Relaxed structures from a DFT study of the reaction WCl5 → WCl4* + Cl* (dissociative adsorption) on bare Cu(111)

They can include metastable forms and reference structures, such as a clean host or a free molecule. Learned potentials proposed many of the starting structures, and made any amorphous part.

A slab (Cl5Cu64W, net moment 2.4 μB), relaxed in r2SCAN+rVV10 with the first 32 atoms held:
70
Lattice="10.07 0 0 -5.035 8.7209 0 0 0 22.5" pbc="T T F"
Cu 0 1.454 6
Cu 2.518 1.454 6
Cu 5.035 1.454 6
Cu 7.553 1.454 6
Cu -1.259 3.634 6
Cu 1.259 3.634 6
Cu 3.776 3.634 6
Cu 6.294 3.634 6
Cu -2.517 5.814 6
Cu 0 5.814 6
Cu 2.517 5.814 6
Cu 5.035 5.814 6
Cu -3.776 7.994 6
Cu -1.259 7.994 6
Cu 1.259 7.994 6
Cu 3.776 7.994 6
Cu 1.259 0.727 8.056
Cu 3.776 0.727 8.056
Cu 6.294 0.727 8.056
Cu 8.811 0.727 8.056
Cu 0 2.907 8.056
Cu 2.517 2.907 8.056
Cu 5.035 2.907 8.056
Cu 7.552 2.907 8.056
Cu -1.259 5.087 8.056
Cu 1.259 5.087 8.056
Cu 3.776 5.087 8.056
Cu 6.294 5.087 8.056
Cu -2.518 7.267 8.056
Cu 0 7.267 8.056
Cu 2.518 7.267 8.056
Cu 5.035 7.267 8.056
Cu 2.533 0.014 10.148
Cu 7.531 0.006 10.139
Cu 10.06 0.001 10.093
Cu 1.262 2.176 10.104
Cu 3.754 2.189 10.072
Cu 6.326 2.205 10.105
Cu 8.803 2.173 10.106
Cu 5.024 4.347 10.139
Cu -0.005 4.363 10.073
Cu 2.524 4.356 10.103
Cu 7.538 4.365 10.106
Cu 3.772 6.544 10.09
Cu 6.285 6.539 10.093
Cu -1.265 6.555 10.103
Cu 1.254 6.556 10.102
Cu -0.008 8.704 10.073
Cu 5.047 1.467 11.968
Cu 0.001 1.448 12.109
Cu -1.243 3.651 12.101
Cu 1.223 3.65 12.1
Cu -2.528 5.829 12.108
Cu -0.009 5.786 12.099
Cu 2.514 5.819 12.11
Cu 5.016 5.84 12.127
Cu -3.79 7.994 12.132
Cu 3.783 7.977 12.126
Cu 2.491 1.453 12.197
Cu 7.559 1.454 12.222
Cu 3.739 3.64 12.191
Cu 6.291 3.651 12.221
Cu -1.279 7.983 12.198
Cu 1.241 7.968 12.192
Cl 3.274 2.508 14.288
Cl 0.025 8.147 14.284
W 5.699 1.856 14.394
Cl 8.017 1.228 14.513
Cl 6.306 4.179 14.511
Cl 5.38 1.663 16.669

A slab (Cl5Cu64W, net moment 2.4 μB), relaxed in r2SCAN+rVV10 with the first 32 atoms held:
70
Lattice="10.07 0 0 -5.035 8.7209 0 0 0 22.5" pbc="T T F"
Cu 0 1.454 6
Cu 2.518 1.454 6
Cu 5.035 1.454 6
Cu 7.553 1.454 6
Cu -1.259 3.634 6
Cu 1.259 3.634 6
Cu 3.776 3.634 6
Cu 6.294 3.634 6
Cu -2.517 5.814 6
Cu 0 5.814 6
Cu 2.517 5.814 6
Cu 5.035 5.814 6
Cu -3.776 7.994 6
Cu -1.259 7.994 6
Cu 1.259 7.994 6
Cu 3.776 7.994 6
Cu 1.259 0.727 8.056
Cu 3.776 0.727 8.056
Cu 6.294 0.727 8.056
Cu 8.811 0.727 8.056
Cu 0 2.907 8.056
Cu 2.517 2.907 8.056
Cu 5.035 2.907 8.056
Cu 7.552 2.907 8.056
Cu -1.259 5.087 8.056
Cu 1.259 5.087 8.056
Cu 3.776 5.087 8.056
Cu 6.294 5.087 8.056
Cu -2.518 7.267 8.056
Cu 0 7.267 8.056
Cu 2.518 7.267 8.056
Cu 5.035 7.267 8.056
Cu 2.514 0.009 10.093
Cu 5.023 0.01 10.106
Cu 7.554 0.011 10.106
Cu 10.064 0.008 10.092
Cu 6.288 2.139 10.104
Cu 1.254 2.182 10.09
Cu 3.781 2.196 10.138
Cu 8.794 2.196 10.14
Cu -2.507 4.376 10.072
Cu -0.016 4.357 10.102
Cu 2.524 4.357 10.102
Cu 5.016 4.376 10.072
Cu -1.275 6.539 10.103
Cu 1.254 6.543 10.073
Cu 3.782 6.54 10.104
Cu 6.289 6.52 10.148
Cu 6.289 3.617 11.967
Cu 0.018 1.456 12.125
Cu 2.485 1.457 12.128
Cu 1.253 3.634 12.11
Cu 0.02 5.836 12.1
Cu 2.485 5.836 12.1
Cu -3.783 8.006 12.132
Cu -1.277 7.995 12.109
Cu 1.252 7.972 12.1
Cu 3.782 7.997 12.108
Cu 5.018 1.448 12.218
Cu 7.554 1.447 12.226
Cu -1.244 3.662 12.193
Cu 3.754 3.663 12.192
Cu -2.517 5.837 12.198
Cu 5.023 5.837 12.198
Cl -2.024 4.62 14.285
Cl 4.489 4.641 14.288
W 6.255 2.859 14.393
Cl 4.54 1.178 14.507
Cl 7.953 1.164 14.52
Cl 6.259 3.23 16.67

A slab (Cl5Cu64W, net moment 2.4 μB), relaxed in r2SCAN+rVV10 with the first 32 atoms held:
70
Lattice="10.07 0 0 -5.035 8.7209 0 0 0 22.5" pbc="T T F"
Cu 0 1.454 6
Cu 2.518 1.454 6
Cu 5.035 1.454 6
Cu 7.553 1.454 6
Cu -1.259 3.634 6
Cu 1.259 3.634 6
Cu 3.776 3.634 6
Cu 6.294 3.634 6
Cu -2.517 5.814 6
Cu 0 5.814 6
Cu 2.517 5.814 6
Cu 5.035 5.814 6
Cu -3.776 7.994 6
Cu -1.259 7.994 6
Cu 1.259 7.994 6
Cu 3.776 7.994 6
Cu 1.259 0.727 8.056
Cu 3.776 0.727 8.056
Cu 6.294 0.727 8.056
Cu 8.811 0.727 8.056
Cu 0 2.907 8.056
Cu 2.517 2.907 8.056
Cu 5.035 2.907 8.056
Cu 7.552 2.907 8.056
Cu -1.259 5.087 8.056
Cu 1.259 5.087 8.056
Cu 3.776 5.087 8.056
Cu 6.294 5.087 8.056
Cu -2.518 7.267 8.056
Cu 0 7.267 8.056
Cu 2.518 7.267 8.056
Cu 5.035 7.267 8.056
Cu 5.029 0.014 10.103
Cu 7.548 0.015 10.102
Cu 10.066 0.003 10.089
Cu 1.249 2.182 10.092
Cu 3.792 2.195 10.148
Cu 6.286 2.164 10.073
Cu 8.789 2.187 10.138
Cu -2.485 4.386 10.106
Cu -0.008 4.354 10.106
Cu 2.522 4.356 10.104
Cu 5.013 4.37 10.073
Cu -1.273 6.545 10.106
Cu 1.254 6.543 10.073
Cu 3.784 6.537 10.102
Cu 6.284 6.528 10.139
Cu -2.526 8.72 10.093
Cu 6.307 3.647 11.968
Cu 0.007 1.436 12.126
Cu 2.503 1.454 12.132
Cu 1.261 3.629 12.109
Cu 0.016 5.831 12.101
Cu 2.483 5.831 12.1
Cu -3.795 8.02 12.125
Cu -1.27 8.009 12.108
Cu 1.25 7.965 12.099
Cu 3.773 7.999 12.11
Cu 5.014 1.442 12.198
Cu 7.534 1.427 12.191
Cu -1.251 3.633 12.224
Cu 3.751 3.634 12.196
Cu -2.52 5.832 12.225
Cu 4.999 5.821 12.193
Cl 6.311 1.6 14.282
Cl 4.541 4.689 14.288
W 6.962 4.025 14.394
Cl -0.795 3.384 14.51
Cl -2.485 6.34 14.519
Cl 6.641 3.833 16.67

A slab (Cl5Cu64W, net moment 2.4 μB), relaxed in r2SCAN+rVV10 with the first 32 atoms held:
70
Lattice="10.07 0 0 -5.035 8.7209 0 0 0 22.5" pbc="T T F"
Cu 0 1.454 6
Cu 2.518 1.454 6
Cu 5.035 1.454 6
Cu 7.552 1.454 6
Cu -1.259 3.634 6
Cu 1.259 3.634 6
Cu 3.776 3.634 6
Cu 6.294 3.634 6
Cu -2.518 5.814 6
Cu 0 5.814 6
Cu 2.518 5.814 6
Cu 5.035 5.814 6
Cu -3.776 7.994 6
Cu -1.259 7.994 6
Cu 1.259 7.994 6
Cu 3.776 7.994 6
Cu 1.259 0.727 8.056
Cu 3.776 0.727 8.056
Cu 6.294 0.727 8.056
Cu 8.811 0.727 8.056
Cu 0 2.907 8.056
Cu 2.518 2.907 8.056
Cu 5.035 2.907 8.056
Cu 7.552 2.907 8.056
Cu -1.259 5.087 8.056
Cu 1.259 5.087 8.056
Cu 3.776 5.087 8.056
Cu 6.294 5.087 8.056
Cu -2.518 7.267 8.056
Cu 0 7.267 8.056
Cu 2.518 7.267 8.056
Cu 5.035 7.267 8.056
Cu 5.028 0.015 10.104
Cu 7.548 0.015 10.102
Cu 10.066 0.003 10.091
Cu 1.249 2.182 10.094
Cu 3.792 2.194 10.149
Cu 6.286 2.164 10.074
Cu 8.79 2.186 10.14
Cu -2.485 4.385 10.106
Cu -0.009 4.354 10.107
Cu 2.521 4.356 10.105
Cu 5.013 4.369 10.073
Cu -1.274 6.545 10.107
Cu 1.254 6.543 10.074
Cu 3.783 6.537 10.104
Cu 6.283 6.527 10.14
Cu -2.527 8.719 10.094
Cu 6.305 3.647 11.969
Cu 0.006 1.436 12.127
Cu 2.503 1.453 12.134
Cu 1.259 3.628 12.11
Cu 0.015 5.831 12.102
Cu 2.481 5.831 12.101
Cu -3.795 8.02 12.129
Cu -1.269 8.01 12.109
Cu 1.25 7.966 12.1
Cu 3.773 7.999 12.111
Cu 5.015 1.442 12.2
Cu 7.534 1.427 12.192
Cu -1.253 3.634 12.225
Cu 3.75 3.634 12.199
Cu -2.52 5.831 12.224
Cu 4.997 5.82 12.193
Cl 6.316 1.607 14.286
Cl 4.535 4.685 14.291
W 6.957 4.035 14.397
Cl -0.796 3.406 14.515
Cl -2.504 6.356 14.516
Cl 6.64 3.84 16.674

A slab (Cl5Cu64W, net moment 1.9 μB), relaxed in r2SCAN+rVV10 with the first 32 atoms held:
70
Lattice="10.07 0 0 -5.035 8.7209 0 0 0 22.5" pbc="T T F"
Cu 0 1.454 6
Cu 2.518 1.454 6
Cu 5.035 1.454 6
Cu 7.553 1.454 6
Cu -1.259 3.634 6
Cu 1.259 3.634 6
Cu 3.776 3.634 6
Cu 6.294 3.634 6
Cu -2.517 5.814 6
Cu 0 5.814 6
Cu 2.517 5.814 6
Cu 5.035 5.814 6
Cu -3.776 7.994 6
Cu -1.259 7.994 6
Cu 1.259 7.994 6
Cu 3.776 7.994 6
Cu 1.259 0.727 8.056
Cu 3.776 0.727 8.056
Cu 6.294 0.727 8.056
Cu 8.811 0.727 8.056
Cu 0 2.907 8.056
Cu 2.517 2.907 8.056
Cu 5.035 2.907 8.056
Cu 7.552 2.907 8.056
Cu -1.259 5.087 8.056
Cu 1.259 5.087 8.056
Cu 3.776 5.087 8.056
Cu 6.294 5.087 8.056
Cu -2.518 7.267 8.056
Cu 0 7.267 8.056
Cu 2.518 7.267 8.056
Cu 5.035 7.267 8.056
Cu 4.996 0.024 10.023
Cu 7.592 0.023 10.044
Cu 2.515 0.006 10.095
Cu 10.059 0.002 10.107
Cu 1.25 2.193 10.087
Cu 3.784 2.178 10.117
Cu 8.789 2.184 10.122
Cu -0.01 4.384 10.124
Cu 2.517 4.377 10.112
Cu 5.041 4.36 10.108
Cu 7.54 4.361 10.111
Cu 1.258 6.501 10.06
Cu 3.785 6.535 10.135
Cu 6.294 6.535 10.106
Cu 6.289 2.165 10.196
Cu -1.258 6.532 10.154
Cu 1.244 8.022 11.842
Cu 0.008 1.47 12.131
Cu 2.475 1.476 12.128
Cu -1.235 3.639 12.11
Cu 1.248 3.645 12.134
Cu 3.74 3.631 12.099
Cu -3.782 8.031 12.098
Cu -1.28 8.025 12.127
Cu 6.288 3.594 12.178
Cu -2.493 5.842 12.18
Cu 2.512 5.821 12.205
Cu 5.029 5.821 12.169
Cu 3.783 8.003 12.171
Cu 4.987 1.439 12.251
Cu 7.568 1.43 12.284
Cu 0.014 5.856 12.289
Cl 6.341 5.032 14.009
W 1.269 8.178 14.152
Cl 3.193 6.755 14.44
Cl 4.434 0.901 14.565
Cl 7.7 1.306 14.679
Cl -0.08 6.301 14.693

A slab (Cl5Cu64W, net moment 1.9 μB), relaxed in r2SCAN+rVV10 with the first 32 atoms held:
70
Lattice="10.07 0 0 -5.035 8.7209 0 0 0 22.5" pbc="T T F"
Cu 0 1.454 6
Cu 2.518 1.454 6
Cu 5.035 1.454 6
Cu 7.553 1.454 6
Cu -1.259 3.634 6
Cu 1.259 3.634 6
Cu 3.776 3.634 6
Cu 6.294 3.634 6
Cu -2.517 5.814 6
Cu 0 5.814 6
Cu 2.517 5.814 6
Cu 5.035 5.814 6
Cu -3.776 7.994 6
Cu -1.259 7.994 6
Cu 1.259 7.994 6
Cu 3.776 7.994 6
Cu 1.259 0.727 8.056
Cu 3.776 0.727 8.056
Cu 6.294 0.727 8.056
Cu 8.811 0.727 8.056
Cu 0 2.907 8.056
Cu 2.517 2.907 8.056
Cu 5.035 2.907 8.056
Cu 7.552 2.907 8.056
Cu -1.259 5.087 8.056
Cu 1.259 5.087 8.056
Cu 3.776 5.087 8.056
Cu 6.294 5.087 8.056
Cu -2.518 7.267 8.056
Cu 0 7.267 8.056
Cu 2.518 7.267 8.056
Cu 5.035 7.267 8.056
Cu 4.996 0.022 10.023
Cu 7.592 0.023 10.049
Cu 1.258 6.493 10.05
Cu 2.521 -0.001 10.106
Cu 1.246 2.187 10.086
Cu 3.777 2.177 10.105
Cu 8.785 2.181 10.123
Cu -0.016 4.381 10.124
Cu 2.513 4.371 10.11
Cu 5.04 4.362 10.107
Cu 7.543 4.366 10.111
Cu 3.784 6.535 10.135
Cu 6.295 6.535 10.106
Cu 5.023 8.719 10.109
Cu 6.294 2.173 10.18
Cu -1.252 6.546 10.182
Cu 1.243 8.002 11.833
Cu -0.009 1.465 12.131
Cu 2.468 1.482 12.125
Cu -1.247 3.623 12.111
Cu 1.243 3.634 12.131
Cu 3.74 3.625 12.096
Cu -3.788 8.029 12.096
Cu 4.992 1.448 12.188
Cu 6.283 3.595 12.181
Cu -2.49 5.841 12.18
Cu 2.515 5.808 12.189
Cu 5.029 5.817 12.169
Cu -1.276 8.034 12.196
Cu 3.779 8 12.187
Cu 7.539 1.42 12.296
Cu 0.02 5.837 12.295
Cl 6.361 5.047 14.013
W 1.198 8.012 14.145
Cl 3.273 6.818 14.421
Cl 4.16 0.481 14.465
Cl 7.39 1.277 14.716
Cl 0.063 6.012 14.711

A slab (Cl5Cu64W, net moment 1.9 μB), relaxed in r2SCAN+rVV10 with the first 32 atoms held:
70
Lattice="10.07 0 0 -5.035 8.7209 0 0 0 22.5" pbc="T T F"
Cu 0 1.454 6
Cu 2.518 1.454 6
Cu 5.035 1.454 6
Cu 7.553 1.454 6
Cu -1.259 3.634 6
Cu 1.259 3.634 6
Cu 3.776 3.634 6
Cu 6.294 3.634 6
Cu -2.517 5.814 6
Cu 0 5.814 6
Cu 2.517 5.814 6
Cu 5.035 5.814 6
Cu -3.776 7.994 6
Cu -1.259 7.994 6
Cu 1.259 7.994 6
Cu 3.776 7.994 6
Cu 1.259 0.727 8.056
Cu 3.776 0.727 8.056
Cu 6.294 0.727 8.056
Cu 8.811 0.727 8.056
Cu 0 2.907 8.056
Cu 2.517 2.907 8.056
Cu 5.035 2.907 8.056
Cu 7.552 2.907 8.056
Cu -1.259 5.087 8.056
Cu 1.259 5.087 8.056
Cu 3.776 5.087 8.056
Cu 6.294 5.087 8.056
Cu -2.518 7.267 8.056
Cu 0 7.267 8.056
Cu 2.518 7.267 8.056
Cu 5.035 7.267 8.056
Cu 2.508 0.007 10.111
Cu 5.034 0.022 10.127
Cu 7.552 0.016 10.119
Cu 3.771 2.143 10.062
Cu 1.255 2.188 10.101
Cu 8.801 2.186 10.104
Cu -2.518 4.359 10.108
Cu -0.005 4.356 10.133
Cu 2.474 4.382 10.054
Cu 5.088 4.374 10.055
Cu 1.275 6.55 10.11
Cu 6.276 6.533 10.115
Cu -1.255 6.551 10.082
Cu 5.026 8.717 10.09
Cu 6.275 2.18 10.156
Cu 3.776 6.502 10.158
Cu 3.794 3.656 11.87
Cu -0.008 1.417 12.097
Cu -1.218 3.688 12.144
Cu -2.498 5.861 12.104
Cu -0.012 5.857 12.116
Cu -3.784 7.993 12.121
Cu -1.267 8.002 12.136
Cu 1.239 8.013 12.125
Cu 3.781 7.98 12.119
Cu 2.5 1.441 12.17
Cu 7.547 1.397 12.181
Cu 1.274 3.632 12.172
Cu 6.291 3.654 12.19
Cu 4.982 1.476 12.294
Cu 2.496 5.819 12.261
Cu 5.059 5.811 12.281
Cl 7.858 2.79 13.99
W 3.513 3.842 14.169
Cl 1.476 2.544 14.384
Cl 5.394 5.24 14.631
Cl 2.187 5.763 14.636
Cl 4.658 1.877 14.786

A slab (Cl5Cu64W, net moment 1.9 μB), relaxed in r2SCAN+rVV10 with the first 32 atoms held:
70
Lattice="10.07 0 0 -5.035 8.7209 0 0 0 22.5" pbc="T T F"
Cu 0 1.454 6
Cu 2.518 1.454 6
Cu 5.035 1.454 6
Cu 7.552 1.454 6
Cu -1.259 3.634 6
Cu 1.259 3.634 6
Cu 3.776 3.634 6
Cu 6.294 3.634 6
Cu -2.518 5.814 6
Cu 0 5.814 6
Cu 2.518 5.814 6
Cu 5.035 5.814 6
Cu -3.776 7.994 6
Cu -1.259 7.994 6
Cu 1.259 7.994 6
Cu 3.776 7.994 6
Cu 1.259 0.727 8.056
Cu 3.776 0.727 8.056
Cu 6.294 0.727 8.056
Cu 8.811 0.727 8.056
Cu 0 2.907 8.056
Cu 2.518 2.907 8.056
Cu 5.035 2.907 8.056
Cu 7.552 2.907 8.056
Cu -1.259 5.087 8.056
Cu 1.259 5.087 8.056
Cu 3.776 5.087 8.056
Cu 6.294 5.087 8.056
Cu -2.518 7.267 8.056
Cu 0 7.267 8.056
Cu 2.518 7.267 8.056
Cu 5.035 7.267 8.056
Cu -1.221 6.565 10.03
Cu 0.015 0.003 10.123
Cu 5.044 0.006 10.112
Cu 7.553 0.007 10.097
Cu 1.253 2.193 10.086
Cu 3.789 2.171 10.115
Cu 6.292 2.181 10.132
Cu 8.806 2.184 10.145
Cu 7.547 4.309 10.051
Cu 2.505 4.363 10.085
Cu 5.035 4.363 10.107
Cu 3.776 6.533 10.111
Cu 1.246 6.558 10.143
Cu 6.25 6.564 10.064
Cu -2.534 8.709 10.129
Cu -0.028 4.382 10.165
Cu -2.498 5.816 11.85
Cu 0.034 1.445 12.124
Cu 2.497 1.464 12.127
Cu 1.262 3.633 12.13
Cu 3.731 3.635 12.117
Cu 2.521 5.803 12.116
Cu -1.27 7.991 12.111
Cu 3.81 7.981 12.107
Cu 4.977 1.478 12.169
Cu 7.606 1.461 12.166
Cu 6.28 3.667 12.161
Cu 5.022 5.814 12.194
Cu 1.293 7.977 12.175
Cu -1.26 3.642 12.279
Cu 0.004 5.839 12.27
Cu -3.753 7.972 12.309
Cl 6.298 0.821 13.978
W -2.433 5.611 14.157
Cl 5.458 4.604 14.427
Cl -0.274 6.518 14.595
Cl -1.46 3.509 14.665
Cl -3.424 7.691 14.728
